Relaxed structures: Pnma YF3(010) on Cmce P(010)

1 cell of YF3(010) on 2 of P(010), with [001] along [001]; the film is strained by +3.3% and +3.2% in the plane and −2.0% along its normal. The learned potential PET-MAD placed the film on the substrate, for up to three pairs of terminations. DFT then relaxed up to 6 Å on each side of the interface, with the rest of the substrate held and the rest of the film rigid, and the same atoms of each slab alone.

The interface (36 F, 40 P and 12 Y atoms), relaxed in r2SCAN+rVV10:
88
Lattice="0 4.4837 0 -6.5743 0 0 0 0 60.48" pbc="T T F"
P -3.295 0.436 7.546
P -0.008 0.436 7.546
P -4.939 1.893 7.552
P -1.651 1.893 7.552
P -4.938 2.674 9.642
P -1.651 2.674 9.642
P -3.296 4.137 9.638
P -0.009 4.137 9.638
P -4.931 0.387 12.858
P -1.644 0.387 12.858
P -3.287 1.855 12.858
P 0 1.855 12.858
P -3.287 2.629 14.969
P 0 2.629 14.969
P -4.931 4.097 14.969
P -1.644 4.097 14.969
P -3.287 0.387 18.187
P 0 0.387 18.187
P -4.931 1.855 18.187
P -1.644 1.855 18.187
P -4.931 2.629 20.298
P -1.644 2.629 20.298
P -3.287 4.097 20.298
P 0 4.097 20.298
P -4.931 0.387 23.517
P -1.644 0.387 23.517
P -3.287 1.855 23.517
P 0 1.855 23.517
P -3.287 2.629 25.628
P 0 2.629 25.628
P -4.931 4.097 25.628
P -1.644 4.097 25.628
P -0.035 0.359 28.834
P -4.961 1.83 28.826
P -1.678 1.837 28.836
P -3.317 0.36 28.861
P -4.973 2.598 30.94
P -0.031 4.082 30.948
P -1.669 2.601 30.951
P -3.324 4.058 30.975
F -3.349 2.043 33.716
F -0.06 2.911 33.718
F -2.464 4.124 34.849
F -5.753 0.825 34.852
Y -1.497 1.705 34.911
Y -4.781 3.238 34.923
F -3.386 1.968 36.227
F -0.102 2.982 36.227
F -1.256 0.789 36.994
F -4.542 4.162 36.998
Y -3.178 1.06 38.28
F -5.416 1.771 38.293
F -2.13 3.187 38.292
Y -6.466 3.895 38.278
F -1.235 0.816 39.531
F -4.518 4.144 39.536
F -3.384 1.899 40.371
F -0.101 3.056 40.367
F -5.771 0.95 41.628
Y -1.435 1.634 41.626
Y -4.727 3.309 41.626
F -2.483 4.008 41.626
F -3.385 1.9 42.884
F -0.1 3.054 42.885
F -1.235 0.818 43.72
F -4.518 4.144 43.718
Y -3.186 1.084 44.976
F -5.424 1.764 44.977
F -2.136 3.191 44.976
Y -6.467 3.891 44.976
F -1.235 0.816 46.232
F -4.518 4.144 46.236
F -3.384 1.899 47.072
F -0.101 3.056 47.068
F -5.773 0.945 48.319
Y -1.438 1.645 48.334
Y -4.724 3.311 48.335
F -2.487 4.011 48.323
F -3.361 1.918 49.614
F -0.075 3.041 49.61
F -1.226 0.75 50.405
F -4.513 4.208 50.405
Y -3.126 0.997 51.709
Y -6.414 3.961 51.708
F -5.436 1.896 51.773
F -2.147 3.066 51.774
F -1.285 0.656 52.947
F -4.572 4.304 52.947

The strained slab of Pnma YF3(010) alone (36 F and 12 Y atoms), relaxed in r2SCAN+rVV10:
48
Lattice="0 4.4837 0 -6.5743 0 0 0 0 33.6" pbc="T T F"
F -3.362 2.083 7.183
F -0.075 2.915 7.184
F -5.769 0.844 8.347
F -2.483 4.154 8.348
Y -1.524 1.749 8.409
Y -4.811 3.249 8.409
F -3.414 1.988 9.715
F -0.127 3.01 9.715
F -1.279 0.817 10.492
F -4.566 4.18 10.494
Y -3.202 1.082 11.777
F -5.44 1.791 11.788
F -2.153 3.207 11.784
Y -6.489 3.917 11.776
F -1.258 0.836 13.03
F -4.542 4.163 13.034
F -3.407 1.918 13.87
F -0.124 3.076 13.866
F -5.794 0.97 15.126
Y -1.458 1.654 15.125
Y -4.75 3.329 15.125
F -2.506 4.027 15.124
F -3.409 1.92 16.383
F -0.123 3.074 16.384
F -1.258 0.837 17.219
F -4.541 4.164 17.217
Y -3.209 1.104 18.475
F -5.448 1.784 18.475
F -2.159 3.211 18.475
Y -6.49 3.911 18.475
F -1.258 0.836 19.731
F -4.542 4.163 19.735
F -3.407 1.918 20.571
F -0.124 3.076 20.567
F -5.796 0.965 21.817
Y -1.461 1.664 21.833
Y -4.748 3.331 21.834
F -2.51 4.03 21.821
F -3.384 1.937 23.113
F -0.098 3.061 23.109
F -1.249 0.769 23.904
F -4.537 4.228 23.904
Y -3.149 1.017 25.208
Y -6.437 3.981 25.206
F -5.459 1.915 25.272
F -2.171 3.086 25.273
F -1.308 0.676 26.446
F -4.595 4.324 26.446
